Relaxed structures from a DFT study of an adatom of S on the Se face on free-standing monolayer WSSe (Janus 2H)

They can include metastable forms and reference structures, such as a clean host or a free molecule. Learned potentials proposed many of the starting structures, and made any amorphous part.

A slab (S37Se36W36), relaxed in HSE06:
109
Lattice="19.3317 0 0 -9.6658 16.7417 0 0 0 19" pbc="T T F"
Se 9.649 13.042 6.785
Se -0.012 1.836 8.938
Se 16.119 1.841 8.936
Se 3.216 1.858 8.921
Se 6.442 1.859 8.916
Se 9.668 1.86 8.916
Se 12.894 1.856 8.922
Se -1.611 4.641 8.922
Se 1.607 4.643 8.917
Se 4.831 4.649 8.914
Se 11.278 4.649 8.916
Se 14.502 4.643 8.92
Se 8.055 4.651 8.914
Se -3.222 7.439 8.915
Se 0 7.438 8.914
Se 3.223 7.441 8.913
Se 6.444 7.442 8.914
Se 9.666 7.443 8.919
Se 12.888 7.439 8.915
Se -4.838 10.234 8.919
Se -1.611 10.232 8.913
Se 1.614 10.234 8.914
Se 4.841 10.241 8.921
Se 8.054 10.234 8.918
Se 11.274 10.231 8.917
Se -6.446 13.029 8.921
Se -3.222 13.024 8.916
Se 0.003 13.024 8.916
Se 3.229 13.028 8.923
Se 6.452 13.047 8.932
Se -8.076 15.817 8.933
Se -4.841 15.813 8.924
Se -1.611 15.813 8.916
Se 1.619 15.813 8.92
Se 4.856 15.814 8.94
Se 9.654 13.039 9.025
S 8.048 15.819 9.115
W 3.213 0.004 10.62
W 6.443 0.001 10.611
W 9.667 0 10.61
W 12.892 0.001 10.62
W -1.613 2.79 10.627
W 1.609 2.787 10.617
W 4.831 2.79 10.61
W 8.054 2.791 10.608
W 11.279 2.79 10.611
W 14.502 2.787 10.618
W -3.221 5.58 10.612
W 0 5.579 10.611
W 3.22 5.58 10.607
W 6.443 5.58 10.607
W 9.666 5.58 10.609
W 12.889 5.579 10.61
W -4.833 8.369 10.608
W -1.611 8.371 10.607
W 1.612 8.372 10.606
W 4.834 8.371 10.608
W 8.049 8.373 10.613
W 11.282 8.372 10.612
W 9.664 11.121 10.629
W -3.22 11.163 10.608
W 0.001 11.161 10.607
W 3.222 11.164 10.612
W 6.451 11.171 10.619
W 12.883 11.165 10.616
W -4.831 13.947 10.616
W 4.832 13.949 10.63
W -8.018 13.975 10.637
W -1.61 13.953 10.609
W 1.612 13.953 10.613
W 6.463 16.738 10.648
W 9.647 16.727 10.648
W 8.017 13.995 10.655
S 3.224 1.866 12.142
S 6.444 1.862 12.136
S 9.665 1.861 12.135
S 12.886 1.862 12.143
S -1.61 4.658 12.143
S 1.612 4.653 12.137
S 4.832 4.652 12.133
S 8.054 4.65 12.134
S 11.277 4.651 12.136
S 14.499 4.652 12.138
S -3.221 7.442 12.135
S 0.001 7.443 12.133
S 3.222 7.441 12.133
S 6.44 7.438 12.135
S 9.666 7.44 12.135
S 12.891 7.438 12.136
S -4.831 10.231 12.133
S -1.61 10.231 12.133
S 1.61 10.23 12.134
S 4.833 10.231 12.135
S -3.216 13.02 12.137
S -0.001 13.02 12.135
S 3.213 13.018 12.145
S 9.669 13.019 12.126
S -4.832 15.813 12.138
S -1.611 15.813 12.136
S 1.609 15.813 12.14
S 0.001 1.865 12.154
S 16.107 1.87 12.158
S 8.045 10.22 12.154
S 11.287 10.22 12.152
S -6.426 13.017 12.157
S 6.429 13.017 12.168
S -8.047 15.824 12.168
S 4.828 15.812 12.156
S 8.05 15.825 12.215

A slab (S37Se36W36), relaxed in HSE06:
109
Lattice="19.3317 0 0 -9.6658 16.7417 0 0 0 19" pbc="T T F"
S 8.076 15.802 6.891
Se 0.005 1.864 8.872
Se 3.222 1.861 8.878
Se 6.444 1.861 8.874
Se 9.666 1.861 8.874
Se 12.887 1.86 8.878
Se 16.105 1.864 8.872
Se -1.611 4.647 8.876
Se 1.612 4.652 8.873
Se 4.834 4.65 8.875
Se 8.055 4.65 8.875
Se 11.276 4.65 8.874
Se 14.497 4.652 8.873
Se -3.222 7.44 8.871
Se 0 7.44 8.871
Se 3.223 7.44 8.873
Se 6.444 7.44 8.875
Se 9.665 7.44 8.874
Se 12.887 7.44 8.873
Se -4.833 10.231 8.871
Se -1.611 10.231 8.871
Se 1.611 10.231 8.871
Se 4.833 10.229 8.873
Se 8.055 10.23 8.878
Se 11.277 10.229 8.873
Se -6.447 13.023 8.876
Se -3.222 13.022 8.871
Se 0 13.022 8.871
Se 3.225 13.023 8.876
Se 6.443 13.015 8.872
Se 9.667 13.016 8.872
Se -8.049 15.814 8.872
Se -4.831 15.812 8.873
Se -1.611 15.812 8.873
Se 1.609 15.812 8.873
Se 4.827 15.814 8.872
Se 8.056 15.811 8.977
W 0.041 0.024 10.582
W 6.445 0 10.567
W 9.665 0 10.567
W 16.068 0.024 10.581
W 1.608 2.795 10.571
W 4.834 2.791 10.569
W 8.055 2.79 10.568
W 11.275 2.791 10.569
W 14.501 2.796 10.57
W 17.721 2.786 10.571
W -3.223 5.582 10.566
W 0.001 5.582 10.566
W 3.222 5.581 10.568
W 6.444 5.581 10.568
W 9.666 5.581 10.568
W 12.887 5.581 10.567
W -4.832 8.371 10.565
W -1.611 8.371 10.565
W 1.61 8.371 10.565
W 4.833 8.37 10.568
W 8.055 8.369 10.569
W 11.277 8.37 10.567
W -6.444 11.159 10.566
W -3.222 11.161 10.565
W 0 11.161 10.565
W 3.222 11.159 10.567
W 6.438 11.161 10.571
W 9.672 11.161 10.571
W 8.055 13.904 10.582
W -4.831 13.952 10.566
W -1.611 13.951 10.565
W 1.609 13.952 10.566
W 4.837 13.954 10.571
W 11.272 13.954 10.571
W -6.441 16.737 10.57
W 3.219 16.737 10.57
S 0.004 1.875 12.109
S 3.224 1.861 12.094
S 6.445 1.86 12.095
S 9.665 1.86 12.094
S 12.886 1.861 12.093
S 16.105 1.875 12.108
S -1.611 4.651 12.091
S 1.612 4.656 12.095
S 4.833 4.651 12.095
S 8.055 4.65 12.094
S 11.277 4.651 12.094
S 14.498 4.655 12.095
S -3.221 7.442 12.092
S -0.001 7.442 12.092
S 3.221 7.442 12.093
S 6.443 7.44 12.095
S 9.667 7.44 12.095
S 12.889 7.441 12.093
S -4.832 10.231 12.092
S -1.611 10.231 12.091
S 1.61 10.231 12.092
S 4.829 10.228 12.095
S 8.055 10.229 12.094
S 11.281 10.228 12.095
S -6.443 13.021 12.091
S -3.221 13.02 12.092
S -0.001 13.02 12.092
S 3.221 13.021 12.091
S 6.433 13.01 12.109
S 9.677 13.01 12.109
S -8.039 15.808 12.109
S -4.828 15.81 12.095
S -1.611 15.81 12.093
S 1.606 15.81 12.095
S 4.818 15.808 12.108
S 8.054 15.812 12.065

A slab (S37Se36W36, charge -1, net moment 1 μB), relaxed in HSE06:
109
Lattice="19.3317 0 0 -9.6658 16.7417 0 0 0 19" pbc="T T F"
S 8.007 15.827 6.753
Se 8.052 15.813 8.948
Se 0 1.854 8.99
Se 3.221 1.859 8.997
Se 6.444 1.86 8.997
Se 9.668 1.86 8.997
Se 12.891 1.858 8.997
Se 16.112 1.854 8.99
Se -1.61 4.643 8.996
Se 1.609 4.647 8.996
Se 4.833 4.649 8.997
Se 11.279 4.649 8.997
Se 14.502 4.647 8.996
Se 8.056 4.65 8.997
Se -3.221 7.439 8.996
Se 0 7.439 8.996
Se 3.223 7.44 8.997
Se 6.445 7.442 8.997
Se 9.666 7.442 8.997
Se 12.888 7.44 8.997
Se -4.834 10.232 8.996
Se -1.61 10.231 8.996
Se 1.613 10.232 8.996
Se 4.835 10.235 8.996
Se 8.055 10.233 8.997
Se 11.276 10.235 8.996
Se -6.45 13.025 8.997
Se -3.223 13.022 8.996
Se 0.002 13.022 8.996
Se 3.229 13.025 8.996
Se 6.45 13.025 8.99
Se 9.662 13.025 8.99
Se -8.06 15.814 8.99
Se -4.836 15.811 8.996
Se -1.61 15.812 8.997
Se 1.616 15.811 8.996
Se 4.839 15.814 8.99
W 3.224 0.002 10.691
W 12.888 0.001 10.691
W 1.614 2.791 10.691
W 4.833 2.79 10.69
W 8.056 2.789 10.69
W 11.279 2.789 10.69
W 14.498 2.79 10.691
W 17.722 2.785 10.689
W -3.22 5.579 10.689
W -0.001 5.579 10.689
W 3.221 5.58 10.689
W 6.444 5.581 10.69
W 9.667 5.581 10.69
W 12.891 5.58 10.69
W -4.832 8.371 10.689
W -1.61 8.371 10.689
W 1.611 8.371 10.689
W 4.833 8.373 10.689
W 8.056 8.372 10.69
W 11.278 8.373 10.69
W -6.444 11.163 10.689
W -3.221 11.161 10.689
W 0.001 11.161 10.689
W 3.223 11.163 10.689
W 6.445 11.159 10.691
W 9.665 11.159 10.691
W -4.834 13.951 10.689
W -1.61 13.951 10.689
W 1.613 13.95 10.689
W 4.838 13.954 10.689
W 8.055 13.98 10.691
W 11.273 13.954 10.69
W -3.223 16.74 10.69
W 0.002 16.74 10.69
W 6.468 16.728 10.69
W 9.641 16.727 10.691
S 0 1.853 12.213
S 3.222 1.86 12.216
S 6.445 1.859 12.215
S 9.667 1.859 12.215
S 12.89 1.859 12.216
S 16.112 1.853 12.213
S -1.61 4.646 12.214
S 14.502 4.65 12.216
S 1.61 4.65 12.216
S 4.833 4.651 12.215
S 8.056 4.65 12.215
S 11.279 4.65 12.215
S -3.221 7.44 12.215
S 0 7.44 12.215
S 3.222 7.441 12.215
S 6.444 7.441 12.215
S 9.667 7.441 12.215
S 12.89 7.441 12.215
S -4.832 10.231 12.215
S -1.61 10.231 12.215
S 1.612 10.231 12.215
S 4.833 10.233 12.216
S 8.055 10.232 12.216
S 11.278 10.233 12.216
S -6.447 13.023 12.215
S -3.222 13.021 12.215
S 0.001 13.021 12.215
S 3.226 13.023 12.214
S 6.45 13.026 12.213
S 9.66 13.026 12.213
S -8.061 15.815 12.213
S -4.833 15.81 12.216
S -1.61 15.81 12.215
S 1.613 15.81 12.216
S 4.84 15.813 12.213
S 8.054 15.812 12.247

A slab (S37Se36W36, charge -1, net moment 1 μB), relaxed in HSE06:
109
Lattice="19.3317 0 0 -9.6658 16.7417 0 0 0 19" pbc="T T F"
S 8.06 15.816 6.89
Se 0.005 1.867 8.876
Se 3.223 1.861 8.886
Se 6.443 1.861 8.883
Se 9.665 1.861 8.883
Se 12.886 1.862 8.885
Se 16.104 1.869 8.876
Se -1.611 4.649 8.884
Se 4.834 4.649 8.883
Se 1.612 4.653 8.882
Se 8.055 4.65 8.884
Se 11.276 4.651 8.884
Se 14.497 4.653 8.881
Se -3.222 7.442 8.88
Se 0 7.441 8.879
Se 3.222 7.44 8.882
Se 6.444 7.44 8.883
Se 9.666 7.44 8.883
Se 12.888 7.441 8.881
Se -4.832 10.231 8.88
Se -1.611 10.231 8.88
Se 1.611 10.231 8.88
Se 4.832 10.227 8.882
Se 8.056 10.229 8.886
Se 11.278 10.228 8.882
Se -6.445 13.022 8.884
Se -3.222 13.021 8.879
Se -0.001 13.021 8.88
Se 3.223 13.022 8.883
Se 6.44 13.013 8.878
Se 9.67 13.012 8.877
Se -8.046 15.812 8.876
Se -4.83 15.811 8.882
Se -1.611 15.812 8.882
Se 1.608 15.812 8.882
Se 4.824 15.812 8.878
Se 8.056 15.812 8.985
W 0.049 0.029 10.581
W 6.445 0.001 10.574
W 9.664 0.001 10.573
W 16.063 0.031 10.581
W 1.607 2.795 10.576
W 4.834 2.791 10.575
W 8.054 2.789 10.575
W 11.275 2.791 10.575
W 14.502 2.797 10.574
W 17.721 2.785 10.575
W -3.224 5.584 10.572
W 0.001 5.584 10.571
W 3.223 5.582 10.574
W 6.443 5.581 10.575
W 9.666 5.581 10.574
W 12.887 5.583 10.574
W -4.832 8.371 10.571
W -1.611 8.37 10.571
W 1.61 8.37 10.572
W 4.832 8.368 10.573
W 8.054 8.368 10.576
W 11.279 8.368 10.574
W -6.442 11.159 10.573
W -3.222 11.162 10.571
W 0 11.161 10.57
W 3.22 11.16 10.573
W 6.439 11.161 10.576
W 9.673 11.16 10.574
W 1.609 13.95 10.572
W 8.057 13.895 10.582
W -4.83 13.95 10.571
W -1.612 13.95 10.572
W 4.836 13.953 10.574
W 11.273 13.954 10.575
W -6.441 16.736 10.576
W 3.219 16.739 10.576
S 0.004 1.875 12.11
S 3.223 1.861 12.096
S 6.443 1.86 12.099
S 9.665 1.859 12.098
S 12.888 1.862 12.095
S 16.105 1.877 12.109
S 4.833 4.65 12.098
S -1.61 4.652 12.093
S 1.611 4.656 12.098
S 8.055 4.651 12.098
S 11.276 4.652 12.098
S 14.498 4.655 12.097
S -3.222 7.443 12.095
S -0.001 7.441 12.096
S 3.221 7.442 12.096
S 6.442 7.44 12.098
S 9.667 7.439 12.098
S 12.89 7.442 12.097
S -4.831 10.23 12.095
S -1.61 10.231 12.094
S 1.609 10.231 12.095
S 4.829 10.226 12.097
S 8.057 10.23 12.096
S 11.281 10.228 12.098
S -6.442 13.022 12.093
S -3.222 13.02 12.096
S -0.001 13.019 12.095
S 3.222 13.021 12.093
S 6.433 13.01 12.108
S 9.678 13.008 12.109
S -8.04 15.808 12.11
S -4.828 15.808 12.097
S -1.61 15.81 12.096
S 1.605 15.81 12.096
S 4.818 15.807 12.107
S 8.056 15.812 12.054

A slab (S37Se36W36, charge -2), relaxed in HSE06:
109
Lattice="19.3317 0 0 -9.6658 16.7417 0 0 0 19" pbc="T T F"
S 8.03 15.8 6.632
Se 8.053 15.81 8.85
Se 0.001 1.847 9.041
Se 16.109 1.847 9.041
Se 6.456 13.027 9.041
Se 9.654 13.027 9.041
Se -8.066 15.819 9.041
Se 4.844 15.819 9.041
Se 3.224 1.861 9.052
Se 6.444 1.86 9.057
Se 9.667 1.86 9.057
Se 12.887 1.861 9.052
Se -1.611 4.638 9.053
Se 1.607 4.646 9.053
Se 14.504 4.646 9.053
Se 4.833 4.65 9.057
Se 8.055 4.651 9.059
Se 11.278 4.65 9.057
Se -3.221 7.438 9.06
Se -0.001 7.438 9.06
Se 3.222 7.441 9.059
Se 6.444 7.442 9.057
Se 9.666 7.442 9.057
Se 12.889 7.441 9.059
Se -4.834 10.233 9.06
Se -1.611 10.231 9.06
Se 1.613 10.233 9.06
Se 4.835 10.237 9.053
Se 8.055 10.23 9.052
Se 11.276 10.237 9.053
Se -6.455 13.028 9.053
Se -3.224 13.022 9.06
Se 0.003 13.022 9.06
Se 3.233 13.028 9.052
Se -4.839 15.81 9.053
Se -1.611 15.811 9.059
Se 1.617 15.81 9.053
W 3.229 0.013 10.746
W 12.881 0.012 10.746
W 1.626 2.79 10.746
W 4.833 2.79 10.75
W 8.055 2.789 10.75
W 11.278 2.79 10.75
W 14.485 2.79 10.746
W 17.721 2.78 10.74
W -3.217 5.575 10.749
W -0.004 5.575 10.749
W 3.217 5.58 10.75
W 6.443 5.581 10.75
W 9.668 5.581 10.75
W 12.893 5.58 10.75
W 4.831 8.375 10.75
W 8.055 8.371 10.75
W 11.279 8.376 10.75
W 6.451 11.149 10.746
W 9.659 11.149 10.746
W -6.446 11.167 10.749
W 3.225 11.167 10.749
W -4.839 13.951 10.749
W 1.618 13.95 10.749
W 4.842 13.957 10.739
W 11.268 13.957 10.74
W 8.055 14.066 10.722
W -3.224 16.738 10.75
W 0.003 16.738 10.75
W 6.544 16.684 10.722
W 9.566 16.684 10.723
W -4.832 8.371 10.752
W -1.611 8.371 10.752
W 1.611 8.371 10.751
W -3.222 11.161 10.752
W 0 11.161 10.752
W -1.611 13.951 10.751
S -0.003 1.823 12.245
S 16.113 1.823 12.245
S 6.474 13.043 12.245
S 9.636 13.043 12.245
S -8.088 15.828 12.245
S 4.867 15.827 12.245
S 3.224 1.861 12.275
S 6.444 1.858 12.275
S 9.667 1.858 12.275
S 12.887 1.861 12.275
S -1.611 4.634 12.273
S 1.607 4.646 12.276
S 14.504 4.646 12.276
S 4.831 4.652 12.275
S 8.055 4.651 12.275
S 11.28 4.651 12.275
S -3.221 7.437 12.276
S -0.001 7.437 12.276
S 3.221 7.442 12.276
S 6.442 7.443 12.275
S 9.668 7.443 12.275
S 12.889 7.441 12.276
S -4.835 10.234 12.276
S -1.611 10.231 12.278
S 1.614 10.234 12.276
S 4.835 10.238 12.276
S 8.055 10.23 12.275
S 11.275 10.238 12.276
S -6.458 13.03 12.273
S -3.225 13.022 12.276
S 0.004 13.022 12.276
S 3.237 13.03 12.272
S -4.839 15.81 12.276
S -1.611 15.81 12.276
S 1.618 15.81 12.276
S 8.055 15.811 12.368

A slab (S37Se36W36, charge -2), relaxed in HSE06:
109
Lattice="19.3317 0 0 -9.6658 16.7417 0 0 0 19" pbc="T T F"
S 9.224 15.134 6.746
Se 8.167 15.746 8.677
Se 16.112 1.812 9.034
Se -0.019 1.858 8.976
Se 3.218 1.851 8.992
Se 6.444 1.859 9.007
Se 9.67 1.86 9.016
Se 12.894 1.856 9.031
Se -1.621 4.636 9.009
Se 1.602 4.645 8.996
Se 4.83 4.648 9.001
Se 8.056 4.65 9.009
Se 11.279 4.647 9.016
Se 14.502 4.636 9.017
Se -3.223 7.434 9.009
Se -0.004 7.439 9.001
Se 3.22 7.442 8.999
Se 6.444 7.444 9.001
Se 9.667 7.442 9.007
Se 12.889 7.437 9.009
Se -4.831 10.229 9.001
Se -1.61 10.23 9.003
Se 1.611 10.235 9.001
Se 4.833 10.241 8.996
Se 8.061 10.239 8.992
Se 11.277 10.232 8.997
Se -6.443 13.021 8.98
Se -3.219 13.021 9.001
Se 0.005 13.026 9.009
Se 3.23 13.037 9.009
Se 6.436 13.038 8.976
Se 9.664 13.016 8.954
Se -8.051 15.816 8.954
Se -4.834 15.81 8.996
Se -1.607 15.813 9.009
Se 1.625 15.816 9.017
Se 4.876 15.834 9.035
W 8.066 14.022 10.62
W 9.61 16.696 10.62
W 12.888 -0.001 10.723
W 1.609 2.778 10.678
W 4.825 2.788 10.692
W 8.052 2.79 10.702
W 11.275 2.791 10.713
W 14.499 2.791 10.723
W 17.708 2.78 10.702
W -3.221 5.579 10.705
W -0.005 5.579 10.692
W 3.216 5.579 10.689
W 6.44 5.583 10.695
W 9.665 5.583 10.702
W 12.891 5.581 10.707
W -4.832 8.372 10.699
W -1.611 8.371 10.696
W 1.609 8.372 10.691
W 4.831 8.376 10.69
W 8.053 8.379 10.693
W 11.279 8.375 10.697
W -6.443 11.165 10.687
W -3.221 11.16 10.694
W 0 11.161 10.696
W 3.221 11.167 10.692
W 6.453 11.169 10.678
W 9.668 11.161 10.689
W -4.836 13.949 10.686
W -1.611 13.95 10.699
W 1.613 13.952 10.705
W 4.836 13.967 10.702
W 11.269 13.956 10.655
W -6.443 16.74 10.689
W -3.225 16.737 10.697
W 0.001 16.739 10.707
W 6.471 16.727 10.779
S -0.004 1.817 12.184
S 3.21 1.856 12.213
S 6.435 1.858 12.221
S 9.659 1.859 12.232
S 12.884 1.862 12.243
S -1.606 4.644 12.225
S 1.604 4.638 12.209
S 4.825 4.65 12.216
S 8.049 4.654 12.224
S 11.274 4.657 12.232
S 14.501 4.658 12.238
S -3.22 7.444 12.226
S 0.001 7.44 12.219
S 3.221 7.441 12.215
S 6.44 7.447 12.217
S 9.663 7.45 12.221
S 12.888 7.447 12.226
S -4.835 10.237 12.218
S -1.611 10.231 12.221
S 1.613 10.231 12.219
S 4.841 10.243 12.209
S 8.053 10.244 12.213
S 11.28 10.242 12.218
S -6.461 13.031 12.202
S -3.228 13.02 12.218
S -0.002 13.018 12.226
S 3.23 13.02 12.225
S 6.479 13.046 12.184
S 9.647 13.053 12.174
S -8.092 15.812 12.174
S -4.841 15.803 12.218
S -1.616 15.808 12.226
S 1.606 15.807 12.239
S 8.085 15.794 12.237
S 16.114 1.868 12.254
S 4.829 15.805 12.254

A slab (S37Se36W36, charge -1, net moment 1 μB), relaxed in HSE06:
109
Lattice="19.3317 0 0 -9.6658 16.7417 0 0 0 19" pbc="T T F"
S 8.807 15.381 6.785
Se 8.105 15.782 8.895
Se 16.112 1.846 8.992
Se 0.001 1.853 8.975
Se 3.225 1.851 8.989
Se 6.447 1.857 8.994
Se 9.67 1.858 8.995
Se 12.893 1.857 8.998
Se -1.609 4.642 8.988
Se 1.614 4.644 8.986
Se 4.837 4.646 8.991
Se 8.059 4.648 8.994
Se 11.281 4.648 8.995
Se 14.503 4.644 8.991
Se -3.218 7.436 8.989
Se 0.004 7.437 8.986
Se 3.227 7.438 8.988
Se 6.45 7.44 8.991
Se 9.67 7.44 8.994
Se 12.892 7.438 8.993
Se -4.828 10.228 8.989
Se -1.606 10.228 8.988
Se 1.616 10.23 8.986
Se 4.839 10.232 8.986
Se 8.064 10.233 8.989
Se 11.281 10.23 8.99
Se -6.441 13.019 8.984
Se -3.217 13.019 8.989
Se 0.006 13.02 8.989
Se 3.231 13.024 8.988
Se 6.451 13.024 8.975
Se 9.669 13.015 8.97
Se -8.048 15.812 8.97
Se -4.83 15.808 8.99
Se -1.606 15.81 8.992
Se 1.619 15.811 8.991
Se 4.846 15.816 8.992
W 1.612 2.784 10.677
W 4.834 2.786 10.684
W 8.058 2.787 10.687
W 11.28 2.788 10.689
W 14.502 2.79 10.689
W 17.723 2.781 10.679
W -3.217 5.577 10.683
W 0.003 5.577 10.679
W 3.224 5.577 10.681
W 6.447 5.579 10.684
W 9.67 5.58 10.687
W 12.894 5.578 10.686
W -4.827 8.369 10.683
W -1.606 8.368 10.68
W 1.615 8.369 10.679
W 4.837 8.371 10.681
W 8.059 8.372 10.684
W 11.282 8.37 10.685
W -6.438 11.159 10.681
W -3.216 11.158 10.681
W 0.005 11.158 10.68
W 3.226 11.16 10.679
W 6.45 11.164 10.677
W 9.675 11.161 10.685
W -4.828 13.948 10.681
W -1.606 13.947 10.683
W 1.617 13.949 10.683
W -8.055 13.952 10.671
W 4.842 13.954 10.679
W 8.07 13.958 10.661
W -6.44 16.734 10.685
W -3.219 16.737 10.685
W 0.005 16.738 10.686
W 3.224 16.739 10.689
W 6.455 16.735 10.706
W 9.668 16.726 10.661
S 0.002 1.847 12.197
S 3.219 1.856 12.207
S 6.445 1.856 12.211
S 9.668 1.856 12.213
S 12.892 1.858 12.213
S 16.115 1.858 12.214
S -1.604 4.643 12.205
S 1.612 4.644 12.204
S 4.834 4.648 12.209
S 8.057 4.649 12.211
S 11.281 4.65 12.213
S 14.505 4.65 12.213
S -3.215 7.438 12.208
S 0.005 7.437 12.205
S 3.225 7.439 12.205
S 6.446 7.441 12.209
S 9.67 7.442 12.211
S 12.894 7.44 12.21
S -4.827 10.23 12.208
S -1.605 10.228 12.206
S 1.616 10.228 12.205
S 4.839 10.233 12.204
S 8.058 10.235 12.207
S 11.285 10.232 12.21
S -6.445 13.022 12.202
S -3.218 13.017 12.208
S 0.006 13.017 12.208
S 3.231 13.019 12.205
S 6.457 13.026 12.198
S 9.67 13.028 12.202
S -8.059 15.805 12.201
S -4.829 15.804 12.21
S -1.607 15.806 12.21
S 1.614 15.806 12.213
S 4.837 15.808 12.215
S 8.071 15.802 12.203

A slab (S37Se36W36), relaxed in rev-vdW-DF2:
109
Lattice="19.4273 0 0 -9.7137 16.8245 0 0 0 19" pbc="T T F"
S 8.092 15.891 6.864
Se 0.006 1.871 8.859
Se 3.238 1.869 8.865
Se 6.475 1.87 8.858
Se 9.714 1.87 8.857
Se 12.952 1.87 8.862
Se 16.186 1.873 8.858
Se -1.619 4.668 8.862
Se 1.62 4.674 8.859
Se 4.857 4.673 8.858
Se 8.095 4.673 8.858
Se 11.332 4.673 8.857
Se 14.569 4.675 8.858
Se -3.238 7.477 8.856
Se -0.001 7.476 8.856
Se 3.238 7.477 8.857
Se 6.476 7.477 8.857
Se 9.713 7.478 8.858
Se 12.951 7.478 8.857
Se -4.857 10.282 8.856
Se -1.619 10.281 8.856
Se 1.619 10.282 8.856
Se 4.856 10.28 8.857
Se 8.094 10.282 8.863
Se 11.332 10.281 8.858
Se -6.479 13.088 8.862
Se -3.238 13.086 8.856
Se 0 13.086 8.856
Se 3.242 13.088 8.861
Se 6.476 13.081 8.858
Se 9.715 13.081 8.858
Se -8.09 15.893 8.859
Se -4.856 15.891 8.859
Se -1.619 15.89 8.857
Se 1.617 15.891 8.857
Se 4.853 15.892 8.858
Se 8.096 15.89 8.976
W 0.049 0.028 10.594
W 6.477 0.001 10.574
W 9.713 0.001 10.573
W 16.142 0.028 10.593
W 1.616 2.81 10.579
W 4.859 2.805 10.575
W 8.095 2.804 10.573
W 11.331 2.805 10.573
W 14.574 2.81 10.577
W 17.809 2.798 10.58
W -3.24 5.609 10.573
W 0.002 5.61 10.574
W 3.239 5.609 10.573
W 6.476 5.608 10.573
W 9.714 5.609 10.573
W 12.951 5.609 10.573
W -4.856 8.413 10.571
W -1.619 8.412 10.571
W 1.618 8.413 10.571
W 4.856 8.411 10.573
W 8.094 8.41 10.574
W 11.332 8.411 10.573
W -6.476 11.214 10.573
W -3.238 11.216 10.571
W 0 11.217 10.571
W 3.237 11.214 10.572
W 6.469 11.216 10.577
W 9.719 11.216 10.578
W -4.854 14.021 10.574
W -1.619 14.02 10.571
W 1.617 14.022 10.572
W 4.862 14.023 10.579
W 8.095 13.965 10.593
W 11.328 14.024 10.58
W -6.472 16.82 10.579
W 3.235 16.82 10.576
S 0.006 1.888 12.136
S 3.24 1.871 12.117
S 6.478 1.87 12.116
S 9.713 1.87 12.115
S 12.95 1.87 12.114
S 16.184 1.886 12.134
S -1.619 4.675 12.113
S 1.621 4.68 12.118
S 4.858 4.675 12.115
S 8.095 4.674 12.114
S 11.332 4.675 12.115
S 14.568 4.679 12.116
S -3.238 7.479 12.113
S -0.001 7.479 12.114
S 3.237 7.478 12.113
S 6.475 7.477 12.115
S 9.714 7.477 12.115
S 12.952 7.478 12.113
S -4.855 10.281 12.113
S -1.619 10.282 12.112
S 1.617 10.281 12.113
S 4.852 10.277 12.117
S 8.093 10.279 12.115
S 11.336 10.277 12.117
S -6.473 13.084 12.113
S -3.236 13.084 12.114
S -0.001 13.085 12.113
S 3.236 13.085 12.112
S 6.463 13.072 12.133
S 9.726 13.073 12.135
S -8.076 15.886 12.135
S -4.85 15.888 12.118
S -1.618 15.889 12.114
S 1.614 15.889 12.116
S 4.839 15.886 12.134
S 8.096 15.891 12.086
